Relaxed structures from a DFT study of CH3 adsorbed on Rh(111) precovered with 6.0 CH3 per nm²

They can include metastable forms and reference structures, such as a clean host or a free molecule. Learned potentials proposed many of the starting structures, and made any amorphous part.

A slab (C7H21Rh64), relaxed in rev-vdW-DF2 with the first 32 atoms held:
92
Lattice="10.7803 0 0 -5.3901 9.336 0 0 0 22.5" pbc="T T F"
Rh 0 1.556 6
Rh 2.695 1.556 6
Rh 5.39 1.556 6
Rh 8.085 1.556 6
Rh -1.347 3.89 6
Rh 1.347 3.89 6
Rh 4.043 3.89 6
Rh 6.738 3.89 6
Rh -2.695 6.224 6
Rh 0 6.224 6
Rh 2.695 6.224 6
Rh 5.39 6.224 6
Rh -4.043 8.558 6
Rh -1.348 8.558 6
Rh 1.348 8.558 6
Rh 4.043 8.558 6
Rh 1.347 0.778 8.2
Rh 4.043 0.778 8.2
Rh 6.738 0.778 8.2
Rh 9.433 0.778 8.2
Rh 0 3.112 8.2
Rh 2.695 3.112 8.2
Rh 5.39 3.112 8.2
Rh 8.085 3.112 8.2
Rh -1.347 5.446 8.2
Rh 1.347 5.446 8.2
Rh 4.043 5.446 8.2
Rh 6.738 5.446 8.2
Rh -2.695 7.78 8.2
Rh 0 7.78 8.2
Rh 2.695 7.78 8.2
Rh 5.39 7.78 8.2
Rh 4.041 2.335 10.349
Rh 0 0.013 10.372
Rh 8.071 0 10.371
Rh -1.345 2.341 10.387
Rh 1.336 2.339 10.384
Rh 6.736 2.344 10.37
Rh -0.001 4.67 10.378
Rh 2.683 4.668 10.37
Rh 5.39 4.676 10.385
Rh 8.077 4.667 10.38
Rh -1.354 7.008 10.379
Rh 1.337 7.009 10.385
Rh 4.045 6.997 10.374
Rh 6.735 6.995 10.38
Rh -2.694 9.335 10.372
Rh -0.004 9.331 10.384
Rh 2.685 1.571 12.508
Rh 5.372 1.557 12.498
Rh 8.074 1.555 12.504
Rh 4.042 3.894 12.503
Rh 2.685 6.232 12.509
Rh -4.06 8.563 12.504
Rh 4.035 8.566 12.503
Rh -0.012 1.55 12.643
Rh -1.347 3.883 12.558
Rh 1.383 3.898 12.641
Rh 6.71 3.855 12.65
Rh -2.722 6.229 12.556
Rh -0.005 6.245 12.55
Rh 5.368 6.24 12.647
Rh 1.354 8.566 12.649
Rh -1.387 8.6 12.651
C -1.369 5.466 14.198
H -1.377 4.431 14.628
H -2.258 5.987 14.637
H -0.469 5.975 14.627
C -0.094 1.282 14.713
C 6.687 3.422 14.696
C 1.769 4.134 14.685
C 5.116 6.441 14.711
C 1.585 8.686 14.721
C -1.824 8.848 14.682
H 2.058 5.167 14.942
H -2.861 8.571 14.933
H 10.34 0.272 14.98
H 3.741 0.554 14.995
H 7.431 2.653 14.962
H 5.689 3.074 15.007
H 2.571 3.45 15.005
H 4.389 7.226 14.969
H 2.627 8.904 14.998
H 6.322 0.147 15.103
H 0.918 1.437 15.113
H -0.785 2.026 15.139
H 4.764 5.478 15.109
H 0.835 3.871 15.203
H 6.922 4.364 15.211
H 6.094 6.695 15.151
H 1.29 7.718 15.155
H -1.124 8.185 15.212

A slab (C7H21Rh64), relaxed in rev-vdW-DF2 with the first 32 atoms held:
92
Lattice="10.7803 0 0 -5.3901 9.336 0 0 0 22.5" pbc="T T F"
Rh 0 1.556 6
Rh 2.695 1.556 6
Rh 5.39 1.556 6
Rh 8.085 1.556 6
Rh -1.347 3.89 6
Rh 1.347 3.89 6
Rh 4.043 3.89 6
Rh 6.738 3.89 6
Rh -2.695 6.224 6
Rh 0 6.224 6
Rh 2.695 6.224 6
Rh 5.39 6.224 6
Rh -4.043 8.558 6
Rh -1.348 8.558 6
Rh 1.348 8.558 6
Rh 4.043 8.558 6
Rh 1.347 0.778 8.2
Rh 4.043 0.778 8.2
Rh 6.738 0.778 8.2
Rh 9.433 0.778 8.2
Rh 0 3.112 8.2
Rh 2.695 3.112 8.2
Rh 5.39 3.112 8.2
Rh 8.085 3.112 8.2
Rh -1.347 5.446 8.2
Rh 1.347 5.446 8.2
Rh 4.043 5.446 8.2
Rh 6.738 5.446 8.2
Rh -2.695 7.78 8.2
Rh 0 7.78 8.2
Rh 2.695 7.78 8.2
Rh 5.39 7.78 8.2
Rh 5.396 0.005 10.382
Rh 8.078 0.013 10.376
Rh 10.776 0.001 10.38
Rh 1.343 2.348 10.369
Rh 4.049 2.332 10.369
Rh 6.733 2.332 10.399
Rh 9.42 2.335 10.371
Rh -2.696 4.668 10.354
Rh 0 4.675 10.388
Rh 2.681 4.673 10.386
Rh 5.386 4.668 10.357
Rh -4.047 7.015 10.374
Rh -1.347 6.996 10.389
Rh 1.333 7.003 10.379
Rh 4.037 7.004 10.372
Rh -2.703 9.333 10.366
Rh -0.008 1.569 12.501
Rh 2.686 1.563 12.496
Rh -1.337 3.893 12.502
Rh 4.015 3.889 12.51
Rh 6.721 3.881 12.543
Rh -2.71 6.237 12.544
Rh 5.386 6.224 12.55
Rh -1.363 8.566 12.503
Rh 4.045 8.565 12.546
Rh 5.358 1.557 12.643
Rh 8.099 1.594 12.646
Rh 2.687 6.213 12.554
Rh -4.051 8.602 12.647
Rh 1.333 8.572 12.556
Rh 1.349 3.884 12.655
Rh -0.047 6.233 12.658
C 6.67 5.442 14.209
C 2.718 7.792 14.201
H 6.687 4.398 14.615
H 5.755 5.917 14.649
H 2.737 6.754 14.624
H 1.816 8.289 14.637
H 3.602 8.32 14.638
C 5.011 1.533 14.704
C 8.476 1.825 14.692
C 1.435 3.605 14.721
H -3.241 5.979 14.656
C -0.363 6.383 14.719
C -4.048 8.817 14.723
H 1.105 0.513 15.023
H 9.451 1.394 14.969
H 3.939 1.554 14.953
H 1.941 2.664 14.984
H 8.468 2.886 14.992
H -0.834 7.34 14.994
H 5.454 0.615 15.12
H 5.5 2.415 15.144
H 0.409 3.593 15.118
H -0.994 5.551 15.068
H -3.047 8.554 15.099
H 7.669 1.292 15.215
H 1.996 4.446 15.155
H 0.622 6.306 15.198
H 5.985 8.135 15.157

A slab (C7H21Rh64), relaxed in rev-vdW-DF2 with the first 32 atoms held:
92
Lattice="10.7803 0 0 -5.3901 9.336 0 0 0 22.5" pbc="T T F"
Rh 0 1.556 6
Rh 2.695 1.556 6
Rh 5.39 1.556 6
Rh 8.085 1.556 6
Rh -1.347 3.89 6
Rh 1.347 3.89 6
Rh 4.043 3.89 6
Rh 6.738 3.89 6
Rh -2.695 6.224 6
Rh 0 6.224 6
Rh 2.695 6.224 6
Rh 5.39 6.224 6
Rh -4.043 8.558 6
Rh -1.348 8.558 6
Rh 1.348 8.558 6
Rh 4.043 8.558 6
Rh 1.347 0.778 8.2
Rh 4.043 0.778 8.2
Rh 6.738 0.778 8.2
Rh 9.433 0.778 8.2
Rh 0 3.112 8.2
Rh 2.695 3.112 8.2
Rh 5.39 3.112 8.2
Rh 8.085 3.112 8.2
Rh -1.347 5.446 8.2
Rh 1.347 5.446 8.2
Rh 4.043 5.446 8.2
Rh 6.738 5.446 8.2
Rh -2.695 7.78 8.2
Rh 0 7.78 8.2
Rh 2.695 7.78 8.2
Rh 5.39 7.78 8.2
Rh 2.693 4.669 10.349
Rh 2.689 0.006 10.379
Rh 5.379 0.007 10.385
Rh -1.347 2.347 10.372
Rh 1.349 2.333 10.372
Rh 4.039 2.329 10.384
Rh 6.723 2.334 10.371
Rh -2.692 4.675 10.387
Rh -0.011 4.673 10.384
Rh 5.388 4.678 10.37
Rh -1.349 7.004 10.378
Rh 1.335 7.001 10.37
Rh 4.042 7.01 10.385
Rh 6.729 7.001 10.38
Rh 2.697 9.331 10.374
Rh 5.388 9.329 10.38
Rh -0.017 1.561 12.504
Rh 8.078 1.564 12.503
Rh 1.338 3.905 12.508
Rh 4.024 3.891 12.499
Rh 6.726 3.889 12.504
Rh 2.695 6.228 12.503
Rh 1.338 8.566 12.509
Rh 5.396 1.564 12.649
Rh -1.36 3.884 12.643
Rh -2.694 6.218 12.558
Rh 0.036 6.232 12.641
Rh 5.362 6.189 12.65
Rh -4.069 8.562 12.556
Rh -1.352 8.579 12.55
Rh 4.021 8.573 12.647
Rh 2.656 1.598 12.651
C -2.717 7.799 14.199
H -2.723 6.764 14.628
H -3.605 8.32 14.637
H -1.816 8.309 14.627
C 5.627 1.683 14.721
C 2.22 1.846 14.682
C -1.442 3.617 14.713
C 5.34 5.755 14.696
C 0.422 6.468 14.684
C 3.77 8.774 14.712
H 1.183 1.571 14.934
H 0.713 7.5 14.942
H 8.433 0.224 14.969
H 6.67 1.898 14.998
H 8.988 2.608 14.98
H 2.398 2.887 14.996
H 6.082 4.985 14.961
H 4.341 5.41 15.007
H 1.223 5.782 15.005
H 4.977 2.483 15.103
H -0.429 3.768 15.113
H -2.131 4.363 15.139
H 3.418 7.811 15.108
H 5.329 0.716 15.155
H 2.919 1.181 15.211
H -0.512 6.207 15.203
H 5.577 6.696 15.211
H 4.747 9.028 15.151

A slab (C7H21Rh64), relaxed in rev-vdW-DF2 with the first 32 atoms held:
92
Lattice="10.7803 0 0 -5.3901 9.336 0 0 0 22.5" pbc="T T F"
Rh 0 1.556 6
Rh 2.695 1.556 6
Rh 5.39 1.556 6
Rh 8.085 1.556 6
Rh -1.347 3.89 6
Rh 1.347 3.89 6
Rh 4.043 3.89 6
Rh 6.738 3.89 6
Rh -2.695 6.224 6
Rh 0 6.224 6
Rh 2.695 6.224 6
Rh 5.39 6.224 6
Rh -4.043 8.558 6
Rh -1.348 8.558 6
Rh 1.348 8.558 6
Rh 4.043 8.558 6
Rh 1.347 0.778 8.2
Rh 4.043 0.778 8.2
Rh 6.738 0.778 8.2
Rh 9.433 0.778 8.2
Rh 0 3.112 8.2
Rh 2.695 3.112 8.2
Rh 5.39 3.112 8.2
Rh 8.085 3.112 8.2
Rh -1.347 5.446 8.2
Rh 1.347 5.446 8.2
Rh 4.043 5.446 8.2
Rh 6.738 5.446 8.2
Rh -2.695 7.78 8.2
Rh 0 7.78 8.2
Rh 2.695 7.78 8.2
Rh 5.39 7.78 8.2
Rh -0.002 0.007 10.366
Rh 2.7 0.003 10.389
Rh -1.35 2.337 10.38
Rh 1.333 2.331 10.374
Rh 4.042 2.334 10.354
Rh 6.73 2.344 10.371
Rh -0.004 4.672 10.372
Rh 2.693 4.671 10.357
Rh 5.389 4.673 10.4
Rh 8.071 4.667 10.376
Rh -1.355 7.014 10.379
Rh 1.336 7.012 10.385
Rh 4.048 6.997 10.369
Rh 6.737 6.994 10.382
Rh -0.007 9.332 10.389
Rh 2.68 9.333 10.369
Rh 5.393 1.545 12.502
Rh 2.676 1.562 12.545
Rh 8.07 1.557 12.499
Rh -1.352 3.884 12.546
Rh 4.042 3.909 12.543
Rh 2.682 6.248 12.51
Rh -4.057 8.567 12.502
Rh 4.032 8.562 12.496
Rh -0.042 1.541 12.648
Rh 1.345 3.894 12.551
Rh 6.712 3.858 12.646
Rh -2.715 6.23 12.556
Rh 0.006 6.237 12.554
Rh 5.374 6.25 12.643
Rh -1.378 8.594 12.658
Rh 1.354 8.559 12.654
C 2.666 3.17 14.209
C -1.348 5.419 14.203
H 1.798 3.725 14.649
H 3.58 3.674 14.615
H -1.365 4.388 14.639
H -0.439 5.92 14.626
H -2.23 5.952 14.638
C -0.231 1.429 14.723
H 2.634 2.148 14.656
C 6.698 3.419 14.692
C 5.223 6.562 14.704
C 1.646 8.624 14.719
C -1.662 8.791 14.719
H 9.527 1.151 15.023
H 7.558 2.79 14.97
H 5.775 2.897 14.993
H 4.657 7.473 14.954
H 2.715 8.643 14.98
H -2.725 8.713 14.998
H 6.547 0.191 15.114
H 4.129 0.419 15.069
H 0.473 0.668 15.097
H 4.716 5.69 15.145
H 6.24 6.65 15.119
H 0.016 2.408 15.16
H 6.758 4.385 15.214
H 1.187 7.725 15.157
H -1.096 7.979 15.197

A slab (C7H21Rh64), relaxed in rev-vdW-DF2 with the first 32 atoms held:
92
Lattice="10.7803 0 0 -5.3901 9.336 0 0 0 22.5" pbc="T T F"
Rh 0 1.556 6
Rh 2.695 1.556 6
Rh 5.39 1.556 6
Rh 8.085 1.556 6
Rh -1.347 3.89 6
Rh 1.347 3.89 6
Rh 4.043 3.89 6
Rh 6.738 3.89 6
Rh -2.695 6.224 6
Rh 0 6.224 6
Rh 2.695 6.224 6
Rh 5.39 6.224 6
Rh -4.043 8.558 6
Rh -1.348 8.558 6
Rh 1.348 8.558 6
Rh 4.043 8.558 6
Rh 1.347 0.778 8.2
Rh 4.043 0.778 8.2
Rh 6.738 0.778 8.2
Rh 9.433 0.778 8.2
Rh 0 3.112 8.2
Rh 2.695 3.112 8.2
Rh 5.39 3.112 8.2
Rh 8.085 3.112 8.2
Rh -1.347 5.446 8.2
Rh 1.347 5.446 8.2
Rh 4.043 5.446 8.2
Rh 6.738 5.446 8.2
Rh -2.695 7.78 8.2
Rh 0 7.78 8.2
Rh 2.695 7.78 8.2
Rh 5.39 7.78 8.2
Rh 2.689 0.021 10.375
Rh 5.396 0.003 10.371
Rh 8.079 0.003 10.403
Rh 10.762 0.002 10.37
Rh 1.347 2.341 10.388
Rh 4.032 2.341 10.388
Rh 6.738 2.327 10.372
Rh 9.422 2.327 10.368
Rh -2.7 4.676 10.369
Rh 0.009 4.665 10.377
Rh 2.689 4.665 10.388
Rh 5.371 4.66 10.377
Rh -1.359 7.004 10.366
Rh 1.349 7.015 10.368
Rh 4.033 7.014 10.37
Rh 6.734 7.002 10.369
Rh -0.014 1.559 12.506
Rh 5.373 1.564 12.514
Rh -1.355 3.902 12.505
Rh 6.723 3.9 12.509
Rh -0.013 6.235 12.504
Rh 2.678 6.232 12.509
Rh 5.382 6.222 12.504
Rh -4.051 8.567 12.504
Rh -1.37 8.564 12.498
Rh 8.065 1.589 12.629
Rh 4.034 3.91 12.649
Rh 1.316 8.55 12.63
Rh 4.057 8.554 12.639
Rh 2.689 1.548 12.652
Rh 1.313 3.902 12.654
Rh -2.705 6.232 12.653
C 7.856 2.14 14.643
C 2.697 1.101 14.695
C 0.724 4.066 14.656
C 4.355 4.261 14.687
C -2.735 6.283 14.735
C 0.909 8.264 14.668
C 4.461 8.425 14.69
H 7.327 3.095 14.818
H -0.367 4.057 14.83
H 3.303 0.211 14.934
H 4.954 5.164 14.893
H 0.425 7.299 14.893
H 5.539 8.392 14.918
H 1.665 0.931 15.04
H 0.261 9.077 15.032
H 7.294 1.331 15.127
H 8.867 2.217 15.073
H 4.883 3.386 15.097
H 1.133 5.004 15.063
H -2.323 5.338 15.121
H 7.013 6.407 15.094
H -2.121 7.125 15.091
H 3.987 7.51 15.08
H 3.126 1.98 15.195
H 1.169 3.2 15.166
H 3.367 4.369 15.157
H 1.885 8.304 15.17
H 4.019 9.316 15.158

A slab (C6H18Rh64), relaxed in rev-vdW-DF2 with the first 32 atoms held:
88
Lattice="10.7803 0 0 -5.3901 9.336 0 0 0 22.5" pbc="T T F"
Rh 0 1.556 6
Rh 2.695 1.556 6
Rh 5.39 1.556 6
Rh 8.085 1.556 6
Rh -1.347 3.89 6
Rh 1.347 3.89 6
Rh 4.043 3.89 6
Rh 6.738 3.89 6
Rh -2.695 6.224 6
Rh 0 6.224 6
Rh 2.695 6.224 6
Rh 5.39 6.224 6
Rh -4.043 8.558 6
Rh -1.348 8.558 6
Rh 1.348 8.558 6
Rh 4.043 8.558 6
Rh 1.347 0.778 8.2
Rh 4.043 0.778 8.2
Rh 6.738 0.778 8.2
Rh 9.433 0.778 8.2
Rh 0 3.112 8.2
Rh 2.695 3.112 8.2
Rh 5.39 3.112 8.2
Rh 8.085 3.112 8.2
Rh -1.347 5.446 8.2
Rh 1.347 5.446 8.2
Rh 4.043 5.446 8.2
Rh 6.738 5.446 8.2
Rh -2.695 7.78 8.2
Rh 0 7.78 8.2
Rh 2.695 7.78 8.2
Rh 5.39 7.78 8.2
Rh 8.081 0 10.351
Rh -1.349 2.339 10.39
Rh 1.339 2.337 10.373
Rh 4.035 2.331 10.367
Rh 6.738 2.334 10.361
Rh -2.691 4.67 10.369
Rh -0.018 4.668 10.376
Rh 2.686 4.675 10.353
Rh 5.39 4.682 10.371
Rh -1.346 7.005 10.383
Rh 1.343 7.006 10.365
Rh 4.044 7.002 10.395
Rh 6.733 7.005 10.386
Rh -2.691 9.327 10.377
Rh -0.01 9.327 10.375
Rh 5.386 9.335 10.365
Rh -0.001 1.582 12.547
Rh 5.36 1.572 12.507
Rh 4.06 3.877 12.507
Rh 6.721 3.887 12.513
Rh -2.706 6.233 12.51
Rh -0.017 6.227 12.542
Rh 2.712 6.207 12.545
Rh -4.049 8.552 12.546
Rh 2.704 1.567 12.558
Rh 8.067 1.561 12.56
Rh -1.399 3.893 12.649
Rh 1.347 3.902 12.55
Rh 5.395 6.219 12.649
Rh 1.342 8.591 12.562
Rh 4.017 8.558 12.567
Rh -1.323 8.543 12.66
C 8.089 0.023 14.228
C 1.311 0.811 14.204
C 1.386 5.428 14.203
H 0.408 1.322 14.629
H 1.401 4.399 14.648
H 0.489 5.935 14.633
H 2.285 5.952 14.622
H 3.61 8.857 14.65
H -4.083 9.109 14.623
H 8.074 1.055 14.664
H 2.196 1.326 14.653
C -1.647 3.952 14.723
C 5.436 6.144 14.735
C -1.233 8.477 14.745
H 1.818 8.825 14.665
H 8.165 3.522 15.023
H 4.179 0.173 15.125
H -1.601 4.996 15.069
H 4.893 5.25 15.078
H 6.483 6.086 15.075
H -2.123 7.951 15.124
H -0.332 7.952 15.093
H -0.829 3.374 15.182
H 4.965 7.048 15.151
